Relaxed point defects in BiScO3 (R3c)

Each is one defect in a periodic cell, named by the atoms that it adds and removes. Nearby atoms may have rearranged, and its site needn't be the most stable one. Unless it was free, the lattice is the bulk crystal's, which may come from another functional.

O in place of one Sc atom (Bi12O37Sc11, charge +4, atomic moments summing to 0.9 μB), loosely relaxed in r2SCAN:
60
Lattice="5.756 -6.6464 -4.808 -2.878 8.308 -4.808 5.756 6.6464 4.808" pbc="T T T"
Bi 2.876 1.782 -9.41
O 3.978 3.041 -8.095
O 4.835 -1.485 -5.681
O 4.586 1.411 -5.569
O 1.708 5.85 -5.593
O 3.204 1.737 -5.473
O 2.991 3.04 -5.488
O 4.432 5.436 -5.537
Bi 5.794 3.54 -4.791
Sc 5.709 0.054 -3.992
Sc 2.911 5.169 -3.982
O -1.872 6.662 -3.443
O 3.431 -3.142 -3.306
O 3.852 -0.479 -3.252
O 3.799 9.52 -3.302
O 0.655 1.812 -3.226
O 6.917 4.593 -3.188
O 1.057 8.346 -3.19
O 6.867 8.599 -3.218
O 6.887 -1.32 -3.115
O 6.203 1.816 -3.13
O 4.184 3.809 -3.113
O 3.469 6.847 -3.135
O 1.01 4.908 -2.961
Bi 5.887 -3.236 -2.485
Bi 8.641 1.664 -2.534
Bi 5.897 6.69 -2.467
Bi 2.844 1.644 -2.45
Bi -0.061 6.659 -2.426
Sc -0.018 3.293 -1.773
Sc 8.653 -1.59 -1.693
Sc 5.716 3.386 -1.672
Sc 2.862 8.302 -1.744
Sc 2.854 -1.72 -1.647
O 4.474 11.724 -0.977
O 2.391 0.159 -0.86
O 7.97 0.28 -0.862
O 1.837 2.921 -0.855
O 10.219 1.972 -0.843
O 7.644 3.183 -0.759
O 7.358 6.461 -0.777
O 1.27 7.054 -0.815
O 4.744 7.964 -0.766
O 2.336 10.045 -0.831
O 1.771 12.773 -0.797
O 4.598 1.984 -0.642
O 5.063 5.046 -0.615
Bi 5.727 9.884 -0.186
Bi 5.772 0.051 -0.148
Bi 2.885 4.912 -0.093
Bi 8.564 4.962 0.058
Sc 2.953 11.567 0.571
Sc 2.874 1.65 0.66
Sc 8.605 1.673 0.654
Sc 5.712 6.594 0.737
O 4.308 10.2 1.427
O 3.256 3.527 1.584
O 7.026 5.258 1.659
O 3.87 6.313 1.651
Bi 5.697 3.337 2.288
